Relaxed structures from a DFT study of a vacancy of Se beside a vacancy of Se across the layer in free-standing monolayer 1T-HfSe2

They can include metastable forms and reference structures, such as a clean host or a free molecule. Learned potentials proposed many of the starting structures, and made any amorphous part.

A slab (Hf36Se70, charge +2), relaxed in r2SCAN+rVV10:
106
Lattice="22.5286 0 0 -11.2643 19.5103 0 0 0 19" pbc="T T F"
Se 18.672 4.394 7.798
Se 13.127 1.109 7.923
Se 16.887 1.112 7.877
Se 20.751 1.073 7.91
Se 0.06 4.254 7.914
Se 14.991 4.36 7.947
Se -1.905 7.58 7.88
Se 1.91 7.558 7.897
Se 16.862 7.599 7.948
Se -3.783 10.838 7.925
Se -0.001 10.828 7.873
Se 3.78 10.82 7.905
Se -1.893 14.089 7.901
Se 1.883 14.086 7.872
Se 5.66 14.077 7.902
Se 3.762 17.348 7.87
Se 7.55 17.328 7.892
Se -0.007 17.356 7.9
Se 9.364 1.11 7.964
Se 3.754 4.267 7.978
Se 7.48 4.323 8.024
Se 11.242 4.352 7.99
Se 5.646 7.555 7.965
Se 9.379 7.583 8.013
Se 13.119 7.6 8.001
Se 7.53 10.826 7.962
Se 11.264 10.847 8.011
Se 14.995 10.85 7.989
Se -5.665 14.098 7.963
Se 9.421 14.093 7.96
Se 13.139 14.123 8.02
Se -3.775 17.355 7.958
Se 11.323 17.381 7.975
Se 5.543 1.054 8.078
Se -7.527 17.436 8.076
Hf 20.474 3.353 9.209
Hf 18.751 0.006 9.383
Hf -0.015 6.518 9.388
Hf -1.866 9.761 9.439
Hf 1.87 9.763 9.43
Hf 0.008 13.008 9.431
Hf 3.753 13.008 9.436
Hf 1.88 16.249 9.429
Hf 5.621 16.262 9.425
Hf 3.753 19.498 9.436
Hf 1.936 3.339 9.501
Hf 13.115 3.258 9.519
Hf 16.824 3.256 9.484
Hf 15.001 6.515 9.541
Hf 3.784 6.553 9.506
Hf 18.736 6.563 9.485
Hf 5.639 9.767 9.503
Hf 16.878 9.775 9.519
Hf -3.737 12.988 9.482
Hf 7.502 12.996 9.501
Hf -5.596 16.201 9.517
Hf -1.861 16.248 9.46
Hf 9.358 16.209 9.5
Hf 11.214 19.419 9.501
Hf -3.687 19.506 9.518
Hf 0.025 19.503 9.481
Hf 5.658 3.246 9.622
Hf 9.388 3.264 9.565
Hf 7.522 6.502 9.578
Hf 11.262 6.513 9.572
Hf 9.389 9.755 9.567
Hf 13.132 9.755 9.571
Hf 11.271 13 9.573
Hf 15.008 13.001 9.562
Hf -9.37 16.243 9.617
Hf -7.341 19.414 9.792
Se 18.86 2.199 10.925
Se -1.862 5.326 10.927
Se 15.04 2.142 11.037
Se 1.819 5.377 11.028
Se 16.915 5.408 11.043
Se 0.002 8.639 10.983
Se -3.723 8.665 11.039
Se 3.72 8.669 11.045
Se -1.853 11.912 11.012
Se 1.877 11.915 10.991
Se 5.611 11.936 11.041
Se 0.022 15.162 11.001
Se 3.762 15.18 10.989
Se 7.494 15.207 11.04
Se 1.899 18.41 11.01
Se 5.661 18.44 10.979
Se 9.392 18.497 11.025
Se 7.521 2.139 11.126
Se 11.279 2.142 11.077
Se 3.66 2.181 11.099
Se 5.593 5.434 11.113
Se 9.38 5.413 11.132
Se 13.147 5.405 11.101
Se 7.482 8.685 11.101
Se 11.259 8.675 11.13
Se 15.034 8.673 11.1
Se -5.604 11.924 11.077
Se 9.362 11.942 11.099
Se 13.143 11.933 11.129
Se -7.481 15.18 11.123
Se -3.722 15.164 11.053
Se 11.231 15.202 11.108
Se -1.851 18.402 11.053
Se -9.447 18.502 11.095
Se -5.534 18.37 11.202

A slab (Hf36Se70, charge +2, net moment 2 μB), relaxed in r2SCAN+rVV10:
106
Lattice="22.5286 0 0 -11.2643 19.5103 0 0 0 19" pbc="T T F"
Se 18.635 4.416 7.799
Se 9.383 1.113 7.947
Se 13.13 1.115 7.923
Se 16.885 1.116 7.88
Se 3.792 4.325 7.941
Se -1.909 7.581 7.881
Se 1.9 7.569 7.905
Se 5.661 7.575 7.949
Se -3.787 10.835 7.922
Se -0.005 10.832 7.869
Se 3.78 10.826 7.903
Se 7.532 10.827 7.949
Se -5.658 14.08 7.946
Se -1.888 14.085 7.897
Se 1.884 14.088 7.868
Se 5.656 14.076 7.903
Se 9.412 14.072 7.947
Se -3.76 17.347 7.944
Se 7.537 17.333 7.903
Se 11.293 17.316 7.938
Se 0.001 17.356 7.898
Se 3.759 17.351 7.869
Se 20.778 1.104 7.982
Se 0.048 4.215 7.985
Se 7.49 4.329 8.01
Se 11.24 4.354 7.98
Se 14.979 4.365 7.951
Se 9.38 7.585 8.007
Se 13.117 7.602 7.993
Se 16.851 7.608 7.951
Se 11.263 10.847 8.006
Se 14.992 10.851 7.979
Se 13.139 14.112 8.008
Se 5.578 1.05 8.056
Se -7.506 17.408 8.054
Hf 20.388 3.404 9.242
Hf 18.709 0.007 9.404
Hf -0.038 6.556 9.406
Hf -1.875 9.777 9.439
Hf 1.872 9.777 9.424
Hf 0.013 13.01 9.431
Hf 3.749 13.011 9.436
Hf 1.882 16.246 9.431
Hf 5.611 16.253 9.423
Hf 3.738 19.498 9.439
Hf 13.106 3.264 9.524
Hf 16.783 3.264 9.501
Hf 2.019 3.493 9.502
Hf 14.985 6.524 9.548
Hf 3.815 6.608 9.502
Hf 18.707 6.596 9.502
Hf 5.649 9.783 9.501
Hf 16.869 9.781 9.524
Hf -3.728 12.982 9.477
Hf 7.494 12.98 9.5
Hf -5.566 16.168 9.499
Hf -1.844 16.24 9.453
Hf 9.327 16.156 9.499
Hf 11.125 19.269 9.499
Hf -3.642 19.499 9.5
Hf 0.035 19.501 9.478
Hf 5.697 3.245 9.598
Hf 9.404 3.266 9.563
Hf 7.531 6.51 9.578
Hf 11.26 6.517 9.57
Hf 9.393 9.752 9.564
Hf 13.128 9.753 9.569
Hf 11.27 12.987 9.576
Hf 15.016 12.986 9.561
Hf -9.348 16.207 9.595
Hf -7.247 19.36 9.759
Se 18.828 2.203 10.945
Se -1.881 5.356 10.946
Se 3.629 2.148 11.021
Se 0.003 8.651 10.992
Se -1.85 11.912 11.02
Se 1.879 11.916 10.994
Se -3.71 15.155 11.05
Se 0.024 15.161 11.008
Se 3.762 15.178 10.994
Se 1.901 18.409 11.021
Se 5.652 18.435 10.992
Se -9.434 18.547 11.017
Se 7.52 2.137 11.123
Se 11.276 2.139 11.079
Se 15.023 2.141 11.057
Se 1.85 5.447 11.062
Se 5.605 5.431 11.098
Se 9.383 5.413 11.132
Se 13.141 5.408 11.104
Se 16.901 5.417 11.057
Se -3.729 8.682 11.056
Se 3.73 8.69 11.054
Se 7.486 8.687 11.099
Se 11.258 8.676 11.135
Se 15.029 8.679 11.104
Se -5.6 11.928 11.078
Se 5.61 11.937 11.05
Se 9.363 11.937 11.097
Se 13.146 11.931 11.131
Se -7.478 15.182 11.121
Se 7.481 15.188 11.053
Se 11.242 15.194 11.096
Se -1.838 18.398 11.051
Se 9.35 18.437 11.059
Se -5.493 18.347 11.201

A slab (Hf36Se70, net moment 2 μB), relaxed in r2SCAN+rVV10:
106
Lattice="22.5286 0 0 -11.2643 19.5103 0 0 0 19" pbc="T T F"
Se 18.685 4.387 7.809
Se 13.131 1.1 7.934
Se 16.891 1.101 7.887
Se 20.751 1.077 7.921
Se 0.058 4.253 7.925
Se 14.997 4.352 7.942
Se -1.894 7.583 7.889
Se 1.904 7.565 7.912
Se 16.871 7.598 7.942
Se -3.773 10.839 7.935
Se 0.003 10.832 7.898
Se 3.773 10.825 7.925
Se -1.884 14.089 7.924
Se 1.884 14.086 7.899
Se 5.652 14.081 7.923
Se -0.002 17.349 7.924
Se 3.762 17.344 7.896
Se 7.542 17.331 7.908
Se 9.369 1.098 7.958
Se 3.746 4.266 7.97
Se 7.482 4.32 8.007
Se 11.246 4.343 7.968
Se 5.639 7.558 7.955
Se 9.377 7.582 7.989
Se 13.125 7.596 7.973
Se 7.522 10.83 7.95
Se 11.263 10.849 7.988
Se 15.004 10.85 7.967
Se -5.653 14.099 7.957
Se 9.415 14.098 7.951
Se 13.142 14.122 8.004
Se -3.766 17.349 7.962
Se 11.321 17.385 7.965
Se 5.553 1.056 8.056
Se -7.524 17.426 8.055
Hf 20.479 3.351 9.239
Hf 18.752 0.008 9.41
Hf -0.018 6.518 9.414
Hf 1.937 3.333 9.506
Hf 13.116 3.258 9.515
Hf 16.826 3.255 9.488
Hf 3.783 6.549 9.511
Hf 11.259 6.512 9.546
Hf 14.999 6.515 9.527
Hf 18.736 6.563 9.489
Hf -1.87 9.764 9.459
Hf 1.874 9.759 9.457
Hf 5.64 9.767 9.507
Hf 9.389 9.754 9.545
Hf 13.131 9.755 9.546
Hf 16.878 9.774 9.515
Hf -3.738 12.992 9.496
Hf 0.01 13.007 9.466
Hf 3.754 13.007 9.467
Hf 7.503 12.994 9.505
Hf -5.6 16.208 9.521
Hf -1.86 16.248 9.484
Hf 1.882 16.25 9.464
Hf 9.361 16.211 9.506
Hf 5.627 16.259 9.454
Hf 11.223 19.419 9.501
Hf -3.695 19.507 9.521
Hf 0.021 19.503 9.495
Hf 3.751 19.499 9.457
Hf 5.659 3.244 9.601
Hf 9.39 3.262 9.552
Hf 7.517 6.502 9.558
Hf 11.269 13.001 9.555
Hf 15.012 12.999 9.55
Hf -9.367 16.24 9.597
Hf -7.363 19.426 9.755
Se 18.852 2.2 10.948
Se -1.868 5.334 10.949
Se 1.825 5.368 11.044
Se 16.906 5.413 11.046
Se -0.001 8.635 11.007
Se -1.862 11.91 11.042
Se 1.878 11.912 11.023
Se 0.016 15.166 11.036
Se 3.766 15.181 11.022
Se 1.897 18.419 11.041
Se 5.664 18.444 11.004
Se 9.405 18.497 11.039
Se 7.517 2.148 11.124
Se 3.672 2.179 11.099
Se 11.275 2.15 11.077
Se 15.036 2.152 11.053
Se 5.604 5.43 11.105
Se 9.382 5.416 11.116
Se 13.144 5.412 11.087
Se -3.734 8.664 11.054
Se 3.728 8.664 11.063
Se 7.491 8.681 11.09
Se 11.259 8.675 11.113
Se 15.026 8.673 11.086
Se -5.613 11.923 11.077
Se 5.62 11.931 11.062
Se 9.37 11.935 11.088
Se 13.141 11.929 11.114
Se -7.49 15.178 11.122
Se -3.732 15.167 11.067
Se 7.503 15.203 11.059
Se 11.24 15.194 11.101
Se -1.859 18.41 11.067
Se -9.44 18.493 11.096
Se -5.56 18.384 11.191

A slab (Hf36Se70), relaxed in r2SCAN+rVV10:
106
Lattice="22.5286 0 0 -11.2643 19.5103 0 0 0 19" pbc="T T F"
Se 18.654 4.406 7.801
Se 16.9 1.098 7.913
Se -1.888 7.58 7.91
Se 1.905 7.562 7.936
Se 0.004 10.834 7.908
Se 3.774 10.828 7.949
Se -1.886 14.093 7.947
Se 1.886 14.089 7.925
Se 3.765 17.344 7.911
Se 7.548 17.334 7.942
Se -0.005 17.35 7.946
Se 9.366 1.098 7.984
Se 13.13 1.099 7.954
Se 20.788 1.093 7.985
Se 0.061 4.212 7.983
Se 3.778 4.277 7.973
Se 7.493 4.329 8.026
Se 11.247 4.348 7.976
Se 14.987 4.358 7.956
Se 5.643 7.564 7.982
Se 9.379 7.589 8.013
Se 13.124 7.602 7.995
Se 16.862 7.608 7.957
Se -3.774 10.846 7.956
Se 7.523 10.836 7.97
Se 11.263 10.853 8.017
Se 15.001 10.854 7.982
Se -5.655 14.105 7.99
Se 5.655 14.085 7.953
Se 9.416 14.099 7.99
Se 13.14 14.113 8.035
Se -3.774 17.353 7.976
Se 11.327 17.352 7.98
Se 5.541 1.061 8.079
Se -7.535 17.433 8.084
Hf 20.423 3.384 9.241
Hf 18.77 0.008 9.444
Hf -0.007 6.506 9.438
Hf 2.009 3.307 9.499
Hf 13.111 3.259 9.53
Hf 16.803 3.255 9.502
Hf 14.995 6.519 9.546
Hf -3.803 6.585 9.501
Hf 3.791 6.554 9.54
Hf -1.867 9.762 9.473
Hf 1.874 9.758 9.475
Hf 5.646 9.768 9.532
Hf 16.877 9.781 9.534
Hf -3.74 12.998 9.516
Hf 0.009 13.008 9.484
Hf 3.755 13.009 9.488
Hf 7.507 12.992 9.536
Hf -5.604 16.225 9.547
Hf 9.361 16.206 9.549
Hf -1.862 16.252 9.508
Hf 1.882 16.253 9.486
Hf 5.629 16.263 9.481
Hf 11.284 19.373 9.501
Hf -3.709 19.507 9.543
Hf 0.017 19.505 9.513
Hf 3.756 19.501 9.475
Hf 5.689 3.242 9.627
Hf 9.397 3.264 9.567
Hf 7.526 6.505 9.581
Hf 11.262 6.514 9.568
Hf 9.394 9.753 9.572
Hf 13.133 9.755 9.572
Hf 11.273 12.996 9.59
Hf 15.016 12.995 9.576
Hf -9.348 16.218 9.636
Hf -7.412 19.457 9.773
Se 18.845 2.211 10.96
Se -1.875 5.34 10.958
Se 1.839 5.349 11.046
Se 0.004 8.628 11.022
Se 1.88 11.91 11.04
Se 3.766 15.18 11.042
Se 5.67 18.449 11.027
Se 11.279 2.148 11.095
Se 3.716 2.201 11.144
Se 15.035 2.153 11.081
Se 5.618 5.437 11.123
Se 9.389 5.415 11.135
Se 13.148 5.411 11.104
Se 16.905 5.417 11.055
Se -3.73 8.667 11.08
Se 3.73 8.663 11.093
Se 7.495 8.68 11.114
Se 11.263 8.672 11.146
Se 15.032 8.672 11.106
Se -5.604 11.922 11.1
Se -1.858 11.909 11.054
Se 5.619 11.93 11.083
Se 9.372 11.931 11.118
Se 13.149 11.924 11.142
Se -3.732 15.17 11.088
Se 0.017 15.166 11.062
Se 7.504 15.202 11.1
Se 11.244 15.182 11.132
Se -1.86 18.415 11.085
Se 1.899 18.42 11.054
Se -9.432 18.452 11.148
Se 9.431 18.501 11.051
Se 7.53 2.146 11.156
Se -7.476 15.172 11.164
Se -5.579 18.4 11.199

A slab (Hf36Se70), relaxed in r2SCAN+rVV10:
106
Lattice="22.5286 0 0 -11.2643 19.5103 0 0 0 19" pbc="T T F"
Se 18.683 4.387 7.814
Se 9.372 1.1 7.945
Se 13.131 1.101 7.932
Se 16.89 1.105 7.89
Se 20.738 1.078 7.932
Se 0.048 4.261 7.93
Se 14.996 4.352 7.942
Se -1.9 7.582 7.886
Se 1.898 7.57 7.91
Se 5.636 7.562 7.942
Se 16.87 7.599 7.941
Se -3.776 10.84 7.93
Se -0.002 10.834 7.889
Se 3.769 10.829 7.921
Se 7.519 10.835 7.94
Se -5.655 14.096 7.945
Se -1.885 14.089 7.92
Se 1.882 14.089 7.895
Se 5.649 14.085 7.924
Se 9.411 14.102 7.946
Se -3.766 17.349 7.949
Se 3.76 17.347 7.893
Se 7.535 17.334 7.915
Se -0.002 17.35 7.921
Se 3.741 4.268 7.962
Se 7.48 4.323 7.994
Se 11.246 4.345 7.956
Se 9.374 7.586 7.98
Se 13.125 7.598 7.961
Se 11.26 10.853 7.981
Se 15.001 10.852 7.956
Se 13.137 14.124 7.997
Se 11.315 17.389 7.968
Se 5.551 1.053 8.051
Se -7.525 17.429 8.053
Hf 20.477 3.352 9.245
Hf 18.747 0.01 9.42
Hf -0.021 6.522 9.414
Hf 1.872 9.76 9.448
Hf 1.935 3.338 9.501
Hf 9.389 3.264 9.54
Hf 13.114 3.259 9.51
Hf 16.82 3.256 9.493
Hf 7.517 6.501 9.548
Hf 11.258 6.513 9.535
Hf 14.996 6.517 9.523
Hf 3.785 6.555 9.5
Hf 18.733 6.567 9.492
Hf -1.868 9.762 9.456
Hf 5.641 9.769 9.499
Hf 9.39 9.753 9.534
Hf 13.131 9.756 9.536
Hf 16.877 9.775 9.509
Hf -3.736 12.988 9.487
Hf 0.011 13.006 9.461
Hf 3.752 13.009 9.464
Hf 7.502 12.993 9.502
Hf 15.01 12.999 9.541
Hf -5.593 16.198 9.508
Hf -1.855 16.246 9.475
Hf 1.883 16.25 9.463
Hf 9.357 16.207 9.505
Hf 5.625 16.261 9.454
Hf 11.216 19.419 9.506
Hf -3.682 19.507 9.508
Hf 0.026 19.504 9.489
Hf 3.753 19.499 9.46
Hf 5.661 3.242 9.587
Hf 11.27 13.001 9.551
Hf -9.364 16.238 9.591
Hf -7.343 19.415 9.76
Se 18.852 2.201 10.954
Se -1.865 5.337 10.951
Se 1.829 5.372 11.037
Se 16.905 5.415 11.049
Se 0.004 8.639 11.003
Se -1.86 11.911 11.039
Se 1.881 11.91 11.017
Se 0.016 15.165 11.036
Se 3.767 15.176 11.019
Se 1.895 18.417 11.042
Se 5.661 18.439 11.009
Se 9.403 18.493 11.043
Se 7.519 2.146 11.114
Se 11.275 2.15 11.067
Se 3.675 2.176 11.081
Se 15.032 2.152 11.057
Se 5.609 5.43 11.089
Se 9.384 5.416 11.107
Se 13.143 5.413 11.077
Se -3.733 8.668 11.054
Se 3.731 8.662 11.057
Se 7.494 8.678 11.077
Se 11.26 8.674 11.104
Se 15.027 8.674 11.077
Se -5.61 11.922 11.067
Se 5.622 11.928 11.059
Se 9.373 11.932 11.079
Se 13.144 11.927 11.109
Se -7.485 15.177 11.116
Se -3.729 15.163 11.056
Se 7.505 15.199 11.062
Se 11.244 15.19 11.094
Se -1.855 18.41 11.057
Se -9.433 18.493 11.083
Se -5.544 18.376 11.186

A slab (Hf36Se70, net moment 4 μB), relaxed in r2SCAN+rVV10:
106
Lattice="22.5286 0 0 -11.2643 19.5103 0 0 0 19" pbc="T T F"
Se 18.641 4.412 7.797
Se 9.383 1.105 7.945
Se 13.133 1.107 7.917
Se 16.885 1.107 7.883
Se 3.794 4.326 7.934
Se 14.983 4.361 7.934
Se -1.907 7.588 7.878
Se 1.901 7.575 7.893
Se 5.661 7.579 7.939
Se 16.855 7.606 7.934
Se -3.782 10.836 7.918
Se -0.003 10.837 7.882
Se 3.779 10.831 7.903
Se 7.531 10.828 7.944
Se -1.884 14.084 7.905
Se 1.884 14.088 7.884
Se 5.654 14.076 7.908
Se 9.41 14.071 7.948
Se 3.758 17.346 7.887
Se 7.535 17.328 7.906
Se 11.292 17.309 7.943
Se 0.003 17.35 7.905
Se 5.58 1.047 8.048
Se 20.779 1.1 7.986
Se 0.046 4.218 7.977
Se 7.493 4.326 7.993
Se 11.243 4.349 7.966
Se 9.382 7.584 7.982
Se 13.121 7.6 7.977
Se 11.266 10.847 7.987
Se 14.996 10.851 7.97
Se -5.655 14.082 7.95
Se 13.141 14.109 8.004
Se -3.758 17.342 7.955
Se -7.507 17.4 8.055
Hf 20.393 3.401 9.248
Hf 18.707 -0.001 9.415
Hf -0.033 6.564 9.405
Hf -1.877 9.78 9.445
Hf 1.878 9.779 9.433
Hf 0.014 13.009 9.449
Hf 5.613 16.246 9.442
Hf 3.734 19.497 9.448
Hf 13.109 3.261 9.515
Hf 16.786 3.263 9.494
Hf 2.019 3.496 9.497
Hf 14.986 6.522 9.534
Hf 3.815 6.608 9.495
Hf 18.708 6.593 9.492
Hf 5.648 9.783 9.499
Hf 9.393 9.752 9.549
Hf 16.872 9.778 9.517
Hf -3.729 12.983 9.486
Hf 3.75 13.01 9.454
Hf 7.494 12.978 9.504
Hf -5.565 16.168 9.511
Hf -1.843 16.239 9.468
Hf 1.883 16.245 9.451
Hf 9.329 16.152 9.508
Hf 11.127 19.262 9.503
Hf -3.644 19.497 9.506
Hf 0.033 19.5 9.484
Hf 5.701 3.252 9.586
Hf 9.409 3.264 9.552
Hf 7.53 6.515 9.56
Hf 11.259 6.516 9.551
Hf 13.128 9.752 9.554
Hf 11.264 12.982 9.57
Hf 15.019 12.981 9.56
Hf 13.175 16.196 9.599
Hf -7.253 19.361 9.752
Se -1.879 5.359 10.948
Se 3.631 2.152 11.017
Se 18.827 2.204 10.952
Se 16.9 5.418 11.047
Se 0.003 8.651 11
Se -1.853 11.91 11.034
Se 1.877 11.914 11.017
Se 0.022 15.162 11.025
Se 3.761 15.178 11.021
Se 1.899 18.413 11.035
Se 5.65 18.435 11.008
Se -9.431 18.541 11.027
Se 7.523 2.143 11.117
Se 11.275 2.143 11.082
Se 15.023 2.145 11.055
Se 5.608 5.433 11.096
Se 9.385 5.415 11.114
Se 13.139 5.409 11.096
Se 1.851 5.45 11.058
Se -3.731 8.679 11.054
Se 3.733 8.69 11.055
Se 7.489 8.684 11.095
Se 11.259 8.672 11.119
Se 15.027 8.676 11.098
Se -5.604 11.924 11.086
Se 5.612 11.933 11.06
Se 9.363 11.93 11.101
Se 13.146 11.923 11.122
Se -7.478 15.173 11.126
Se -3.712 15.155 11.069
Se 7.482 15.182 11.064
Se 11.241 15.185 11.11
Se -1.84 18.401 11.066
Se 9.35 18.435 11.067
Se -5.499 18.35 11.203

A slab (Hf36Se70, charge +1, net moment 1 μB), relaxed in r2SCAN+rVV10:
106
Lattice="22.5286 0 0 -11.2643 19.5103 0 0 0 19" pbc="T T F"
Se 18.693 4.382 7.819
Se 9.368 1.105 7.946
Se 13.131 1.106 7.926
Se 16.891 1.109 7.88
Se 20.744 1.074 7.909
Se 0.054 4.261 7.905
Se 14.999 4.355 7.945
Se -1.903 7.581 7.877
Se 1.902 7.566 7.898
Se 5.64 7.559 7.944
Se 16.87 7.597 7.944
Se -3.78 10.839 7.926
Se -0.002 10.832 7.881
Se 3.774 10.826 7.91
Se -5.661 14.098 7.948
Se -1.89 14.09 7.909
Se 1.883 14.088 7.88
Se 5.655 14.082 7.912
Se 9.417 14.1 7.949
Se 3.761 17.348 7.884
Se 7.542 17.332 7.904
Se -3.771 17.351 7.95
Se -0.004 17.354 7.909
Se 5.55 1.057 8.047
Se 3.741 4.268 7.962
Se 7.479 4.322 8.002
Se 11.245 4.348 7.973
Se 9.378 7.585 7.993
Se 13.124 7.598 7.977
Se 7.525 10.832 7.95
Se 11.263 10.85 7.994
Se 14.999 10.851 7.974
Se 13.138 14.126 8.006
Se 11.317 17.389 7.968
Se -7.529 17.426 8.05
Hf 20.497 3.341 9.243
Hf 18.747 0.011 9.4
Hf -0.023 6.522 9.395
Hf -1.869 9.764 9.446
Hf 1.871 9.762 9.435
Hf 0.01 13.009 9.445
Hf 3.752 13.009 9.449
Hf 1.881 16.25 9.446
Hf 5.624 16.261 9.439
Hf 3.752 19.499 9.448
Hf 1.924 3.344 9.495
Hf 9.387 3.263 9.547
Hf 13.117 3.259 9.513
Hf 16.831 3.256 9.49
Hf 11.259 6.512 9.55
Hf 14.999 6.515 9.531
Hf 3.782 6.551 9.494
Hf 18.737 6.559 9.487
Hf 5.639 9.768 9.497
Hf 9.389 9.754 9.547
Hf 16.879 9.774 9.513
Hf -3.737 12.99 9.483
Hf 7.502 12.995 9.499
Hf 15.01 13.001 9.549
Hf -5.595 16.202 9.508
Hf -1.858 16.249 9.464
Hf 9.36 16.211 9.501
Hf 11.208 19.424 9.501
Hf -3.687 19.507 9.505
Hf 0.024 19.504 9.482
Hf 5.654 3.241 9.592
Hf 7.517 6.501 9.556
Hf 13.132 9.755 9.551
Hf 11.27 13.002 9.56
Hf -9.367 16.244 9.598
Hf -7.349 19.418 9.749
Se 18.858 2.195 10.945
Se -1.857 5.334 10.943
Se 15.038 2.147 11.044
Se 1.824 5.375 11.031
Se 16.914 5.41 11.049
Se 0.004 8.638 10.988
Se -3.726 8.665 11.042
Se 3.725 8.663 11.043
Se -1.857 11.912 11.026
Se 1.878 11.912 11.002
Se 5.617 11.931 11.05
Se 0.017 15.165 11.015
Se 3.764 15.179 11.003
Se 7.501 15.204 11.047
Se 1.897 18.415 11.027
Se 5.662 18.441 10.992
Se 9.398 18.496 11.037
Se 7.514 2.144 11.11
Se 11.275 2.147 11.069
Se 3.661 2.177 11.079
Se 5.599 5.43 11.091
Se 9.38 5.414 11.116
Se 13.146 5.409 11.087
Se 7.487 8.681 11.084
Se 11.259 8.674 11.111
Se 15.031 8.673 11.087
Se -5.607 11.924 11.07
Se 9.367 11.937 11.086
Se 13.144 11.931 11.118
Se -7.485 15.182 11.114
Se -3.727 15.166 11.051
Se 11.24 15.198 11.097
Se -1.857 18.408 11.05
Se -9.44 18.505 11.083
Se -5.55 18.38 11.181

A slab (Hf36Se70, charge +1, net moment 3 μB), relaxed in r2SCAN+rVV10:
106
Lattice="22.5286 0 0 -11.2643 19.5103 0 0 0 19" pbc="T T F"
Se 18.64 4.414 7.799
Se 9.384 1.107 7.942
Se 13.133 1.11 7.925
Se 16.887 1.109 7.884
Se 3.793 4.329 7.933
Se 14.984 4.362 7.945
Se -1.904 7.584 7.883
Se 1.899 7.573 7.904
Se 5.661 7.578 7.94
Se 16.856 7.606 7.945
Se -3.782 10.835 7.924
Se -0.001 10.834 7.881
Se 3.777 10.829 7.908
Se 7.531 10.827 7.941
Se -5.653 14.082 7.943
Se -1.884 14.084 7.905
Se 1.885 14.087 7.88
Se 5.653 14.077 7.909
Se 9.41 14.071 7.942
Se -3.756 17.343 7.947
Se 3.76 17.347 7.882
Se 7.533 17.332 7.906
Se 11.29 17.312 7.935
Se 0.003 17.352 7.905
Se 5.58 1.05 8.049
Se 20.779 1.105 7.989
Se 0.045 4.217 7.987
Se 7.492 4.328 7.998
Se 11.244 4.35 7.967
Se 9.382 7.584 7.989
Se 13.122 7.6 7.98
Se 11.265 10.846 7.99
Se 14.997 10.851 7.968
Se 13.141 14.11 8
Se -7.505 17.405 8.049
Hf 20.39 3.403 9.248
Hf 18.71 0.001 9.414
Hf -0.033 6.559 9.413
Hf -1.874 9.778 9.445
Hf 1.877 9.778 9.437
Hf 0.015 13.01 9.446
Hf 1.884 16.245 9.447
Hf 5.614 16.249 9.438
Hf 3.737 19.497 9.447
Hf 13.107 3.264 9.519
Hf 16.787 3.261 9.5
Hf 2.02 3.501 9.499
Hf 14.986 6.523 9.538
Hf 3.815 6.611 9.499
Hf 18.71 6.594 9.5
Hf 5.648 9.785 9.5
Hf 9.39 9.754 9.549
Hf 16.869 9.78 9.519
Hf -3.728 12.984 9.482
Hf 3.751 13.01 9.451
Hf 7.492 12.979 9.501
Hf -5.57 16.17 9.5
Hf -1.845 16.241 9.462
Hf 9.325 16.152 9.501
Hf 11.122 19.261 9.5
Hf -3.647 19.502 9.5
Hf 0.034 19.5 9.482
Hf 5.695 3.253 9.587
Hf 9.404 3.266 9.554
Hf 7.527 6.515 9.562
Hf 11.257 6.518 9.554
Hf 13.126 9.754 9.555
Hf 11.264 12.985 9.564
Hf 15.015 12.985 9.556
Hf -9.355 16.204 9.588
Hf -7.251 19.361 9.752
Se 3.627 2.149 11.012
Se 18.824 2.204 10.952
Se -1.883 5.359 10.951
Se 0 8.654 11.001
Se -1.856 11.913 11.032
Se 1.875 11.918 11.011
Se 0.019 15.164 11.021
Se 3.759 15.18 11.011
Se 1.897 18.414 11.033
Se 5.648 18.436 11.003
Se -9.434 18.546 11.015
Se 7.518 2.144 11.116
Se 11.272 2.143 11.076
Se 15.02 2.146 11.058
Se 5.607 5.432 11.094
Se 9.381 5.416 11.118
Se 13.137 5.412 11.095
Se 16.896 5.42 11.053
Se 1.851 5.451 11.065
Se -3.735 8.682 11.058
Se 3.73 8.693 11.059
Se 7.487 8.687 11.091
Se 11.256 8.676 11.121
Se 15.024 8.68 11.095
Se -5.606 11.929 11.077
Se 5.61 11.936 11.059
Se 9.363 11.934 11.092
Se 13.142 11.93 11.12
Se -7.484 15.18 11.118
Se -3.716 15.158 11.056
Se 7.479 15.186 11.061
Se 11.241 15.19 11.096
Se -1.843 18.402 11.055
Se 9.348 18.435 11.067
Se -5.5 18.351 11.201
